Relaxed structures: Cmcm Pd3S(001) on Pm-3n V3Si(110)

3 cells of Pd3S(001) on 2 of V3Si(110), with [1-10] along [001]; the film is strained by +3.6% and +0.7% in the plane and −4.8% along its normal. The learned potential PET-MAD placed the film on the substrate, for up to three pairs of terminations. DFT then relaxed up to 6 Å on each side of the interface, with the rest of the substrate held and the rest of the film rigid, and the same atoms of each slab alone.

The interface (36 Pd, 12 S, 16 Si and 48 V atoms), relaxed in r2SCAN+rVV10:
112
Lattice="4.6735 0 0 0 13.2186 0 0 0 38.4" pbc="T T F"
Si 2.34 3.369 7.562
Si 0.002 6.536 7.559
Si 2.34 9.979 7.562
Si 0.002 13.146 7.559
V 0.002 4.045 8.108
V 2.338 5.863 8.113
V 0.002 10.654 8.108
V 2.338 12.472 8.113
V 1.168 1.649 9.018
V 3.507 1.648 9.018
V 1.168 8.259 9.018
V 3.507 8.257 9.018
V 2.336 4.215 9.86
V 4.673 5.692 9.858
V 2.336 10.825 9.86
V 4.673 12.301 9.858
Si 2.335 0.012 10.635
Si 4.672 3.287 10.634
Si 2.335 6.622 10.635
Si 4.672 9.896 10.634
V 4.673 0.827 11.455
V 2.337 2.474 11.456
V 4.673 7.437 11.455
V 2.337 9.084 11.456
V 1.169 4.955 12.286
V 3.507 4.957 12.287
V 1.169 11.565 12.286
V 3.507 11.566 12.287
V 2.337 0.826 13.102
V 0 2.478 13.102
V 2.337 7.435 13.102
V 0 9.088 13.102
Si 0 0 13.928
Si 2.337 3.305 13.928
Si 0 6.609 13.928
Si 2.337 9.914 13.928
V 0.003 4.125 14.743
V 2.333 5.786 14.739
V 4.672 10.736 14.739
V 2.338 12.395 14.737
V 1.173 1.655 15.549
V 3.515 1.664 15.557
V 1.167 8.253 15.569
V 3.501 8.253 15.569
V 2.344 4.135 16.419
V 4.664 5.77 16.428
V 2.331 10.752 16.418
V 0.017 12.374 16.423
Si 2.36 0.007 17.17
Si 0.005 3.313 17.179
Si 2.326 6.577 17.201
Si 4.671 9.925 17.188
V 0.034 0.889 18.019
V 2.348 2.442 18.016
V 4.663 7.488 18.021
V 2.338 9.016 18.015
V 1.133 11.6 18.821
V 1.155 4.918 18.916
V 3.485 4.913 18.937
V 3.523 11.579 18.873
V 2.555 0.73 19.597
V 4.673 2.634 19.618
V 2.279 7.321 19.643
V 4.607 9.221 19.624
Pd 4.634 6.688 20.499
Pd 2.23 9.829 20.511
Pd 0.274 0.296 20.621
Pd 2.267 3.048 20.634
S 2.332 12.126 21.014
Pd 2.257 5.6 21.407
Pd 4.615 4.254 21.582
Pd 4.552 11.04 21.629
S 4.14 8.662 21.885
Pd 2.98 0.641 22.377
Pd 1.724 8.095 22.422
S 3.193 2.851 22.879
Pd 0.782 2.126 23.108
Pd 3.976 6.682 23.238
Pd 2.183 11.111 23.192
Pd 0.529 4.61 24.637
S 2.703 5.419 24.663
S 1.227 9.639 24.745
Pd 4.518 11.566 24.702
S 0.038 0.592 24.784
Pd 3.601 8.996 24.894
Pd 2.36 0.271 25.035
Pd 1.357 7.309 25.032
Pd 2.939 3.134 25.191
Pd 0.621 2.18 26.324
Pd 3.736 6.586 26.324
Pd 2.179 10.992 26.324
Pd 2.975 1.5 27.82
S 1.629 3.602 27.804
Pd 3.869 4.174 27.822
Pd 1.417 5.907 27.82
S 0.071 8.008 27.804
Pd 2.311 8.581 27.822
Pd 4.533 10.313 27.82
S 3.187 12.414 27.804
Pd 0.753 12.987 27.822
Pd 0.651 2.22 29.335
Pd 3.767 6.626 29.335
Pd 2.209 11.032 29.335
Pd 2.178 0.316 30.603
Pd 3.025 3.022 30.599
Pd 0.62 4.723 30.603
Pd 1.467 7.428 30.599
Pd 3.736 9.129 30.603
Pd 4.582 11.834 30.599
S 4.387 0.887 30.957
S 2.829 5.293 30.957
S 1.272 9.7 30.957

The strained slab of Cmcm Pd3S(001) alone (36 Pd and 12 S atoms), relaxed in r2SCAN+rVV10:
48
Lattice="4.6735 0 0 0 13.2186 0 0 0 24" pbc="T T F"
Pd 2.856 2.807 6.566
Pd 2.929 5.576 6.821
S 0.527 2.931 6.963
Pd 2.562 9.784 7.194
S 3.645 7.731 7.366
S 2.495 12.085 7.51
Pd 0.522 4.892 8.002
Pd 1.292 7.433 7.953
Pd 0.121 12.287 8.172
Pd 2.516 0.901 8.442
Pd 0.037 9.585 8.845
Pd 0.218 1.965 9.042
Pd 2.787 3.914 8.988
Pd 3.638 6.702 9.454
Pd 2.337 11.048 9.561
S 4.421 0.762 10.945
Pd 0.447 4.475 10.866
S 1.15 9.551 10.94
S 2.685 5.156 10.957
Pd 1.308 7.203 10.952
Pd 2.125 0.156 11.09
Pd 4.571 11.662 11.057
Pd 3.531 8.932 11.232
Pd 2.944 2.776 11.344
Pd 0.631 2.119 12.54
Pd 3.747 6.526 12.54
Pd 2.189 10.932 12.54
Pd 2.985 1.44 14.036
S 1.64 3.541 14.02
Pd 3.879 4.114 14.038
Pd 1.427 5.846 14.036
S 0.082 7.947 14.02
Pd 2.321 8.52 14.038
Pd 4.543 10.252 14.036
S 3.198 12.354 14.02
Pd 0.764 12.926 14.038
Pd 0.661 2.159 15.551
Pd 3.777 6.565 15.551
Pd 2.219 10.971 15.551
Pd 2.188 0.256 16.819
Pd 3.035 2.961 16.815
Pd 0.63 4.662 16.819
Pd 1.477 7.367 16.815
Pd 3.746 9.068 16.819
Pd 4.593 11.773 16.815
S 4.398 0.826 17.173
S 2.84 5.232 17.173
S 1.282 9.639 17.173

The interface (36 Pd, 12 S, 16 Si and 48 V atoms), relaxed in r2SCAN+rVV10:
112
Lattice="4.6735 0 0 0 13.2186 0 0 0 38.4" pbc="T T F"
Si 2.34 3.369 7.259
Si 0.002 6.536 7.256
Si 2.34 9.979 7.259
Si 0.002 13.146 7.256
V 0.002 4.045 7.805
V 2.338 5.863 7.81
V 0.002 10.654 7.805
V 2.338 12.472 7.81
V 1.168 1.649 8.715
V 3.507 1.648 8.715
V 1.168 8.259 8.715
V 3.507 8.257 8.715
V 2.336 4.215 9.557
V 4.673 5.692 9.554
V 2.336 10.825 9.557
V 4.673 12.301 9.554
Si 2.335 0.012 10.332
Si 4.672 3.287 10.331
Si 2.335 6.622 10.332
Si 4.672 9.896 10.331
V 4.673 0.827 11.152
V 2.337 2.474 11.153
V 4.673 7.437 11.152
V 2.337 9.084 11.153
V 1.169 4.955 11.983
V 3.507 4.957 11.984
V 1.169 11.565 11.983
V 3.507 11.566 11.984
V 2.337 0.826 12.799
V 0 2.478 12.799
V 2.337 7.435 12.799
V 0 9.088 12.799
Si 0 0 13.625
Si 2.337 3.305 13.625
Si 0 6.609 13.625
Si 2.337 9.914 13.625
V 4.671 4.133 14.407
V 2.335 5.798 14.418
V 2.335 12.39 14.446
V 0.003 10.738 14.455
V 1.174 1.642 15.259
V 3.505 1.629 15.266
V 1.167 8.293 15.297
V 3.519 8.287 15.285
V 2.335 4.167 16.076
V 0.009 5.772 16.08
V 0.021 12.402 16.143
V 2.365 10.757 16.17
Si 4.662 3.298 16.849
Si 2.362 0 16.917
Si 2.345 6.638 16.883
Si 0.023 9.938 16.961
V 2.316 2.429 17.619
V 4.662 7.496 17.696
V 0.012 0.91 17.767
V 2.348 9.024 17.819
V 1.175 4.948 18.421
V 3.513 4.965 18.449
V 1.272 11.615 18.587
V 3.529 11.631 18.608
V 4.571 2.716 19.384
V 2.389 0.821 19.451
V 2.311 7.156 19.453
V 4.672 9.024 19.506
S 2.264 3.276 19.773
S 0.084 6.559 19.856
Pd 0.071 0.276 20.377
Pd 2.319 9.648 20.409
S 0.212 11.086 20.544
Pd 3.411 4.67 21.196
Pd 2.374 12.195 21.266
Pd 3.544 7.543 21.646
Pd 0.888 2.915 21.672
Pd 3.088 1.428 22.206
Pd 1.131 5.843 22.175
Pd 4.294 10.065 22.409
S 1.915 13.124 23.607
S 0.333 4.255 23.713
Pd 4.282 12.521 23.745
Pd 2.741 3.657 23.849
Pd 1.073 8.073 23.844
S 3.307 8.587 23.875
Pd 1.97 10.804 23.89
Pd 3.542 6.259 24.011
Pd 0.475 1.915 24.089
Pd 2.793 1.235 25.335
Pd 1.235 5.641 25.335
Pd 4.351 10.047 25.335
Pd 0.46 0.546 26.81
S 3.796 2.651 26.833
Pd 1.363 3.213 26.812
Pd 3.576 4.952 26.81
S 2.238 7.057 26.833
Pd 4.479 7.62 26.812
Pd 2.018 9.358 26.81
S 0.681 11.463 26.833
Pd 2.921 12.026 26.812
Pd 2.788 1.23 28.322
Pd 1.23 5.637 28.322
Pd 4.345 10.043 28.322
Pd 0.494 1.978 29.758
Pd 2.707 3.723 29.756
Pd 3.61 6.385 29.758
Pd 1.15 8.129 29.756
Pd 2.052 10.791 29.758
Pd 4.265 12.536 29.756
S 0.257 4.246 29.947
S 3.373 8.652 29.947
S 1.815 13.058 29.947
Pd 2.891 1.375 31.15
Pd 1.333 5.782 31.15
Pd 4.449 10.188 31.15

The strained slab of Cmcm Pd3S(001) alone (36 Pd and 12 S atoms), relaxed in r2SCAN+rVV10:
48
Lattice="4.6735 0 0 0 13.2186 0 0 0 24" pbc="T T F"
S 3.657 2.487 6.706
S 2.103 6.89 6.706
S 0.548 11.295 6.706
Pd 0.36 0.339 7.148
Pd 3.475 4.751 7.142
Pd 1.919 9.155 7.144
Pd 1.179 3.06 7.153
Pd 4.298 7.467 7.153
Pd 2.74 11.873 7.156
Pd 2.741 1.177 8.38
Pd 1.182 5.583 8.38
Pd 4.3 9.989 8.38
Pd 0.408 1.889 9.856
Pd 2.65 3.62 9.86
Pd 3.524 6.295 9.857
Pd 1.092 8.026 9.86
Pd 1.967 10.7 9.857
Pd 4.209 12.432 9.86
S 0.245 4.218 9.954
S 3.36 8.625 9.954
S 1.804 13.03 9.954
Pd 2.804 1.262 11.415
Pd 1.246 5.668 11.415
Pd 4.362 10.075 11.415
Pd 0.471 0.573 12.89
S 3.807 2.678 12.913
Pd 1.374 3.241 12.892
Pd 3.587 4.979 12.89
S 2.249 7.084 12.913
Pd 4.489 7.647 12.892
Pd 2.029 9.386 12.89
S 0.692 11.49 12.913
Pd 2.932 12.053 12.892
Pd 2.799 1.258 14.401
Pd 1.241 5.664 14.401
Pd 4.356 10.07 14.401
Pd 0.505 2.006 15.838
Pd 2.718 3.751 15.836
Pd 3.621 6.412 15.838
Pd 1.161 8.157 15.836
Pd 2.063 10.818 15.838
Pd 4.276 12.563 15.836
S 0.268 4.273 16.027
S 3.384 8.679 16.027
S 1.826 13.086 16.027
Pd 2.902 1.403 17.23
Pd 1.344 5.809 17.23
Pd 4.46 10.215 17.23

The interface (36 Pd, 12 S, 16 Si and 48 V atoms), relaxed in r2SCAN+rVV10:
112
Lattice="4.6735 0 0 0 13.2186 0 0 0 38.4" pbc="T T F"
Si 0.002 6.562 7.108
Si 0.002 13.172 7.108
V 0.003 4.077 7.818
V 2.338 5.958 7.803
V 0.003 10.686 7.818
V 2.338 12.567 7.803
V 1.148 1.619 8.684
V 3.522 1.623 8.678
V 1.148 8.228 8.684
V 3.522 8.232 8.678
V 2.335 4.191 9.303
V 2.335 10.801 9.303
V 0 5.684 9.428
V 0 12.293 9.428
Si 4.671 3.301 10.263
Si 2.336 6.604 10.273
Si 4.671 9.911 10.263
Si 2.336 13.213 10.273
V 2.336 2.51 11.029
V 2.336 9.119 11.029
V 4.673 0.833 11.059
V 4.673 7.442 11.059
V 1.167 4.956 11.894
V 3.51 4.958 11.895
V 1.167 11.566 11.894
V 3.51 11.567 11.895
V 2.337 0.826 12.701
V 0 2.478 12.701
V 2.337 7.435 12.701
V 0 9.088 12.701
Si 0 0 13.527
Si 2.337 3.305 13.527
Si 0 6.609 13.527
Si 2.337 9.914 13.527
V 0 4.131 14.354
V 2.337 5.783 14.354
V 0 10.74 14.354
V 2.337 12.392 14.354
V 1.183 1.669 15.196
V 3.522 1.674 15.201
V 1.156 8.256 15.163
V 3.486 8.253 15.173
V 4.67 5.764 16.037
V 2.295 10.753 16.007
V 0.015 12.389 16.029
V 2.365 4.149 16.062
Si 2.375 0.034 16.806
Si 2.334 6.612 16.809
Si 4.611 9.894 16.779
Si 0.032 3.313 16.858
V 0.03 0.889 17.643
V 4.654 7.507 17.557
V 2.288 9.019 17.625
V 2.381 2.431 17.77
V 1.153 11.54 18.229
V 3.436 11.494 18.437
V 1.196 5.012 18.467
V 3.535 4.998 18.52
V 2.313 7.343 19.35
V 2.522 0.733 19.365
V 0.079 2.502 19.352
V 4.439 9.179 19.37
S 4.661 6.776 19.757
Si 2.022 9.817 19.913
Si 2.387 3.428 20.128
Pd 0.339 12.985 20.099
S 3.538 11.317 20.791
Pd 0.366 4.454 20.996
S 3.72 1.455 21.227
Pd 2.69 5.65 21.295
Pd 1.323 1.769 21.676
Pd 2.826 8.543 21.712
Pd 0.529 10.032 21.777
Pd 0.451 7.15 22.006
Pd 1.989 12.221 22.363
Pd 3.321 3.235 22.641
S 4.015 9.038 23.935
S 0.809 0.185 23.963
Pd 0.142 5.251 23.994
Pd 2.581 6.998 24.004
S 2.385 4.734 24.065
Pd 4.119 11.387 24.105
Pd 3.231 0.827 24.163
Pd 1.752 9.644 24.211
Pd 0.98 2.523 24.286
Pd 3.355 3.261 25.561
Pd 0.239 7.667 25.561
Pd 1.797 12.073 25.561
Pd 1.925 1.282 27.038
Pd 1.022 3.95 27.036
Pd 3.483 5.688 27.038
Pd 2.58 8.356 27.036
Pd 0.367 10.095 27.038
Pd 4.138 12.762 27.036
S 4.358 1.845 27.059
S 1.243 6.251 27.059
S 2.8 10.657 27.059
Pd 3.35 3.265 28.547
Pd 0.234 7.671 28.547
Pd 1.792 12.078 28.547
Pd 3.269 0.772 29.982
Pd 1.056 2.517 29.983
Pd 0.154 5.179 29.982
Pd 2.614 6.923 29.983
Pd 1.712 9.585 29.982
Pd 4.172 11.329 29.983
S 0.819 0.25 30.172
S 2.377 4.656 30.172
S 3.935 9.062 30.172
Pd 3.453 3.12 31.376
Pd 0.338 7.526 31.376
Pd 1.895 11.933 31.376
